Relaxed surfaces of BaRuO3 (Pm-3m)

Miller indices refer to the conventional cell with roughly a = 4.0 Å. A slab's termination, or an adsorbate's site, needn't be the most stable one. Unless it was free, the lattice is the bulk crystal's, which may come from another functional.

A (100) slab (3 Ba, 9 O and 3 Ru atoms, net moment 8.1 μB), relaxed in r2SCAN with the first 5 atoms held:
15
Lattice="4.0141 0 0 0 4.0141 0 0 0 25.8353" pbc="T T F"
Ba 0 0 11.914
O 2.007 2.007 11.914
O 2.007 0 13.921
O 0 2.007 13.921
Ru 2.007 2.007 13.921
O 2.007 2.007 7.873
Ba 0 0 7.984
O 2.007 0 9.845
O 0 2.007 9.845
Ru 2.007 2.007 9.858
O 2.007 2.007 15.85
Ba 0 0 16.076
O 2.007 0 18.023
O 0 2.007 18.023
Ru 2.007 2.007 18.056

A (210) slab (12 Ba, 36 O and 12 Ru atoms, net moment 24.1 μB), relaxed in r2SCAN:
60
Lattice="8.0282 0 0 0 8.9758 0 0 0 26.571" pbc="T T F"
O 1.963 4.222 7.946
Ba 0.081 8.864 8.033
O 7.932 2.442 8.827
Ru 2.053 2.719 8.924
O 4.066 2.798 8.9
O 6.162 7.029 8.894
O 1.935 7.206 8.885
Ru 5.942 2.482 9.149
O 5.925 0.639 9.328
Ba 3.959 5.527 9.451
O 2.043 0.808 9.615
Ba 0.109 5.356 9.644
O 6.084 3.878 10.401
Ru 6 7.994 10.515
Ru 2.047 8.062 10.551
O 0.005 8.162 10.557
O 1.862 3.421 10.702
O 4.021 7.976 10.682
Ba 3.952 1.723 11.548
O 1.975 6.247 11.469
Ba 0.029 1.752 11.581
O 6.087 6.332 11.57
O 4.006 4.473 12.243
O 1.989 0.04 12.398
O 6.03 0.042 12.357
O 0.008 4.494 12.401
Ru 2.02 4.495 12.424
Ru 6.021 4.517 12.353
O 6.017 2.682 13.175
Ba 0.012 7.199 13.268
Ba 4.026 7.162 13.303
O 2.003 2.704 13.396
Ru 6.034 0.89 14.147
Ru 2.007 0.868 14.218
O 4.022 0.891 14.17
O 2.016 5.343 14.214
O 6.003 5.346 14.173
O 8.02 0.913 14.328
Ba 4.043 3.634 14.99
Ba 7.966 3.662 15.023
O 2.073 8.029 15.001
O 5.989 8.114 15.102
O 5.876 1.965 15.869
O 0.007 6.386 15.889
O 4.019 6.199 16.014
Ru 6.061 6.299 16.02
Ru 1.986 6.367 16.056
O 2.07 1.507 16.17
Ba 4.123 0.029 16.927
O 6.058 4.578 16.956
Ba 7.973 8.834 17.12
O 1.91 4.746 17.243
Ru 1.928 2.903 17.422
Ru 6.067 2.666 17.647
O 0.052 2.587 17.671
O 3.918 2.943 17.744
O 5.949 7.155 17.686
O 2.148 7.332 17.677
Ba 4.095 5.497 18.538
O 5.978 1.163 18.625

A (111) slab (10 Ba, 30 O and 10 Ru atoms, net moment 20 μB), relaxed in r2SCAN:
50
Lattice="5.6768 0 0 0 9.8325 0 0 0 27.3877" pbc="T T F"
Ru 0 0.032 8.55
O 1.586 0.835 8.73
O 4.091 0.835 8.73
O 0 8.023 8.802
Ba 0 3.492 8.972
Ba 2.838 7.887 9.01
O 2.838 3.162 9.102
O 1.357 5.742 9.177
O 4.32 5.742 9.177
Ru 2.838 1.656 10.114
Ru 0 6.519 10.172
O 1.383 2.417 11.331
O 4.294 2.417 11.331
Ba 2.838 4.883 11.311
O 2.838 9.77 11.292
O 0 4.932 11.395
O 1.443 7.432 11.372
O 4.234 7.432 11.372
Ba 0 9.828 11.583
Ru 0 3.268 12.489
Ru 2.838 8.196 12.531
O 0 1.639 13.694
Ba 2.838 1.639 13.694
O 1.426 4.08 13.657
O 4.251 4.08 13.657
Ba 0 6.555 13.694
O 2.838 6.555 13.694
O 1.426 9.03 13.731
O 4.251 9.03 13.731
Ru 0 0.009 14.899
Ru 2.838 4.914 14.857
Ba 0 3.282 15.805
O 1.443 5.678 16.016
O 4.234 5.678 16.016
O 0 8.178 15.992
O 1.383 0.861 16.056
O 4.294 0.861 16.056
O 2.838 3.34 16.096
Ba 2.838 8.227 16.077
Ru 0 6.591 17.215
Ru 2.838 1.622 17.274
O 1.357 7.368 18.211
O 4.32 7.368 18.211
O 2.838 0.115 18.286
Ba 2.838 5.223 18.377
Ba 0 9.618 18.416
O 0 5.087 18.586
O 1.586 2.442 18.658
O 4.091 2.442 18.658
Ru 0 3.245 18.838

A (211) slab (7 Ba, 21 O and 7 Ru atoms, net moment 14.5 μB), relaxed in r2SCAN:
35
Lattice="5.6768 0 0 0 6.9526 0 0 0 27.2713" pbc="T T F"
O 5.616 6.773 7.467
Ba 5.595 2.2 8.714
Ru 5.589 5.563 8.713
O 2.743 2.228 8.839
O 4.155 4.604 9.446
O 1.347 4.629 9.505
O 5.595 0.056 10.319
Ru 2.75 3.405 10.275
Ba 2.757 6.922 10.396
O 1.313 2.323 11.172
O 4.212 2.328 11.157
Ru 5.596 1.166 11.999
O 2.765 4.642 11.99
Ba 5.596 4.627 12.022
O 1.34 6.948 12.796
O 4.174 6.948 12.79
Ba 2.759 2.318 13.636
O 5.591 2.318 13.636
Ru 2.76 5.794 13.636
O 1.34 4.64 14.476
O 4.174 4.64 14.481
Ba 5.596 0.008 15.25
Ru 5.596 3.469 15.272
O 2.765 6.946 15.281
O 1.313 2.312 16.099
O 4.212 2.307 16.114
Ba 2.757 4.666 16.875
Ru 2.75 1.23 16.996
O 5.595 4.579 16.952
O 1.347 0.006 17.766
O 4.155 0.032 17.826
O 2.743 2.407 18.433
Ba 5.595 2.436 18.557
Ru 5.589 6.025 18.558
O 5.616 4.815 19.805

A (310) slab (18 Ba, 54 O and 18 Ru atoms, net moment 32.5 μB), relaxed in r2SCAN:
90
Lattice="8.0282 0 0 0 12.6937 0 0 0 27.2244" pbc="T T F"
O 2.007 4.037 7.873
O 2.007 10.535 8.01
Ru 2.007 2.431 8.64
Ba 0.062 8.89 8.641
Ba 3.953 8.89 8.641
O 6.021 0.36 8.688
O 4.098 2.44 8.663
O 7.945 2.44 8.663
Ru 6.021 2.23 8.81
O 2.007 0.528 9.126
O 6.021 6.98 9.19
O 2.007 7.109 9.212
Ru 2.007 11.422 9.638
Ba 0.081 5.065 9.712
Ba 3.933 5.065 9.712
Ru 6.021 11.448 9.705
O 4.031 11.315 9.758
O 8.011 11.315 9.758
O 6.021 3.441 10.294
O 6.021 9.476 10.361
O 2.007 3.078 10.457
O 2.007 9.534 10.497
Ru 6.021 7.59 11.009
Ba 0.035 1.186 11.113
Ba 3.979 1.186 11.113
Ru 2.007 7.622 11.074
O 4.02 7.627 11.05
O 8.022 7.627 11.05
O 2.007 5.673 11.632
O 6.021 5.75 11.728
O 2.007 12.072 11.693
O 6.021 12.069 11.758
O 4.017 3.81 12.268
Ru 6.021 3.836 12.324
O 8.025 3.81 12.268
Ba 0.009 10.173 12.334
Ba 4.005 10.173 12.334
Ru 2.007 3.804 12.373
O 6.021 1.895 12.925
O 2.007 1.896 12.971
O 2.007 8.242 13.011
O 6.021 8.268 13.02
O 0 0 13.612
O 4.014 0 13.612
Ru 6.021 0.013 13.608
Ba 0 6.347 13.612
Ba 4.014 6.347 13.612
Ru 2.007 12.681 13.616
O 2.007 4.426 14.204
O 6.021 4.452 14.214
O 2.007 10.798 14.3
O 6.021 10.798 14.253
Ba 4.023 2.521 14.89
Ba 8.019 2.521 14.89
Ru 2.007 8.858 14.9
Ru 6.021 8.89 14.851
O 0.003 8.884 14.956
O 4.011 8.884 14.956
O 2.007 0.624 15.466
O 6.021 0.621 15.531
O 2.007 6.944 15.497
O 6.021 7.021 15.593
Ba 4.049 11.508 16.112
Ba 7.993 11.508 16.112
O 0.006 5.066 16.174
Ru 2.007 5.104 16.216
O 4.008 5.066 16.174
Ru 6.021 5.072 16.151
O 6.021 3.159 16.728
O 6.021 9.615 16.767
O 2.007 3.218 16.863
O 2.007 9.253 16.93
Ru 2.007 1.246 17.519
O 0.017 1.379 17.466
O 3.997 1.379 17.466
Ba 4.095 7.628 17.513
Ba 7.947 7.628 17.513
Ru 6.021 1.272 17.586
O 6.021 5.585 18.012
O 2.007 5.714 18.034
O 6.021 12.166 18.098
Ru 2.007 10.464 18.414
O 2.007 12.333 18.536
Ba 4.076 3.804 18.584
Ba 7.967 3.804 18.584
O 0.083 10.254 18.561
O 3.931 10.254 18.561
Ru 6.021 10.263 18.584
O 6.021 2.158 19.215
O 6.021 8.657 19.351

A (110) slab (8 Ba, 24 O and 8 Ru atoms, net moment 24 μB), relaxed in r2SCAN:
40
Lattice="5.6768 0 0 0 8.0282 0 0 0 27.1536" pbc="T T F"
O 4.325 2.007 8.089
O 1.352 6.021 8.089
Ba 0 0 9.215
Ba 0 4.014 9.215
O 2.838 0 9.28
Ru 2.943 2.007 9.275
O 2.838 4.014 9.28
Ru 2.734 6.021 9.275
O 1.31 2.007 10.583
O 4.367 6.021 10.583
O 4.238 2.007 10.887
O 1.438 6.021 10.887
O 0 0 12.141
Ba 2.838 0 12.137
O 0 4.014 12.141
Ba 2.838 4.014 12.137
Ru 0.027 2.007 12.156
Ru 5.649 6.021 12.156
O 1.546 2.007 13.507
O 4.131 6.021 13.507
O 4.384 2.007 13.647
O 1.292 6.021 13.647
Ba 0 0 15.017
O 2.838 0 15.012
Ru 2.866 2.007 14.997
Ba 0 4.014 15.017
O 2.838 4.014 15.012
Ru 2.811 6.021 14.997
O 1.4 2.007 16.266
O 4.277 6.021 16.266
O 4.148 2.007 16.571
O 1.528 6.021 16.571
O 0 0 17.874
Ba 2.838 0 17.939
Ru 0.104 2.007 17.878
O 0 4.014 17.874
Ba 2.838 4.014 17.939
Ru 5.573 6.021 17.878
O 1.486 2.007 19.065
O 4.191 6.021 19.065

A (221) slab (16 Ba, 48 O and 16 Ru atoms, net moment 36 μB), relaxed in r2SCAN:
80
Lattice="5.6768 0 0 0 17.0304 0 0 0 26.5043" pbc="T T F"
O 1.396 9.967 8.043
O 2.987 7.75 8.133
O 4.057 1.279 8.206
Ru 2.858 5.948 8.442
Ba 0.07 7.749 8.544
Ba 2.842 15.838 8.486
O 0.12 16.306 8.503
O 1.341 5.101 9
O 4.377 5.083 8.982
Ru 2.795 9.578 9.147
Ru 5.461 0.888 9.292
O 1.506 13.681 9.368
O 4.195 13.708 9.36
Ba 0.024 11.515 9.795
O 0.052 2.791 9.939
Ba 2.798 2.83 9.902
O 2.888 11.352 10.054
O 1.609 0.459 10.416
O 4.353 9.011 10.368
Ru 5.65 4.711 10.47
Ru 2.85 13.23 10.527
O 1.417 8.901 10.634
O 4.455 0.391 10.814
O 5.616 6.668 11.082
Ba 0.027 15.07 11.17
O 2.864 15.141 11.251
Ba 2.805 6.685 11.427
O 4.212 4.306 11.833
O 1.41 4.338 11.876
Ru 5.646 8.51 11.854
Ru 2.791 17.018 11.924
O 1.385 12.748 12.005
O 4.287 12.764 11.997
O 2.822 1.935 12.497
O 5.65 10.412 12.539
Ba 0.006 1.942 12.607
Ba 2.812 10.422 12.595
O 1.297 16.588 13.12
Ru 2.823 3.799 13.209
O 4.157 8.074 13.222
O 1.318 8.01 13.282
Ru 5.661 12.285 13.295
O 4.135 16.527 13.384
Ba 5.65 5.662 13.909
Ba 2.844 14.142 13.897
O 2.812 5.672 13.965
O 5.66 14.15 14.007
O 1.449 3.321 14.508
O 4.223 3.336 14.499
O 4.248 11.746 14.628
Ru 5.629 16.097 14.581
Ru 2.808 7.574 14.65
O 1.373 11.779 14.672
Ba 5.644 9.4 15.078
O 0.026 0.944 15.253
Ba 2.866 1.015 15.334
O 2.777 9.416 15.422
O 1.617 15.693 15.69
O 4.255 7.183 15.87
Ru 0.012 2.855 15.977
Ru 2.811 11.373 16.034
O 1.515 7.073 16.136
O 4.448 15.625 16.089
O 0.049 4.732 16.451
O 2.89 13.293 16.565
Ba 5.636 13.255 16.602
Ba 2.863 4.569 16.709
O 1.356 2.377 17.145
O 4.345 2.403 17.137
Ru 2.623 15.197 17.213
Ru 5.634 6.506 17.357
O 1.538 11.001 17.522
O 4.18 10.984 17.504
Ba 0.003 0.246 18.019
Ba 2.909 8.335 17.96
O 2.959 16.809 18.001
Ru 0.019 10.137 18.062
O 1.219 14.805 18.299
O 0.148 8.334 18.371
O 4.234 6.117 18.461

A (100) slab (12 Ba, 36 O and 12 Ru atoms, net moment 32.8 μB), relaxed in r2SCAN:
60
Lattice="5.6768 0 0 0 11.3536 0 0 0 27.8423" pbc="T T F"
O 2.838 0.176 7.897
O 0 2.662 7.897
Ba 0 0.006 7.979
Ba 2.838 2.833 7.979
Ru 0 2.888 9.783
O 1.464 4.233 9.782
O 4.213 4.233 9.782
O 1.374 9.96 9.782
O 4.303 9.96 9.782
Ru 2.838 11.304 9.783
O 1.419 1.419 9.879
O 4.258 1.419 9.879
Ru 2.838 5.743 9.866
O 1.419 7.096 9.864
O 4.258 7.096 9.864
Ru 0 8.449 9.866
Ba 0 5.665 11.844
Ba 2.838 8.527 11.844
Ba 0 0.01 11.882
Ba 2.838 2.828 11.882
O 0 2.897 11.855
O 2.838 11.295 11.855
O 2.838 5.686 12.01
O 0 8.506 12.01
O 1.419 1.419 13.861
O 4.258 1.419 13.861
Ru 0 2.844 13.898
O 1.419 4.258 13.921
O 4.258 4.258 13.921
Ru 2.838 5.672 13.944
Ru 0 8.52 13.944
O 1.419 9.934 13.921
O 4.258 9.934 13.921
Ru 2.838 11.348 13.898
O 1.419 7.096 13.981
O 4.258 7.096 13.981
O 2.838 0.009 15.832
O 0 2.829 15.832
Ba 2.838 2.85 15.999
O 2.838 5.618 15.987
Ba 0 5.687 15.96
Ba 2.838 8.505 15.96
O 0 8.574 15.987
Ba 0 11.342 15.999
Ru 2.838 0.067 17.976
O 1.419 1.419 17.978
O 4.258 1.419 17.978
Ru 0 2.772 17.976
O 1.419 7.096 17.964
O 4.258 7.096 17.964
O 1.374 4.283 18.061
O 4.303 4.283 18.061
Ru 2.838 5.627 18.059
Ru 0 8.565 18.059
O 1.464 9.909 18.061
O 4.213 9.909 18.061
Ba 0 5.682 19.863
O 2.838 5.853 19.946
O 0 8.339 19.946
Ba 2.838 8.51 19.863
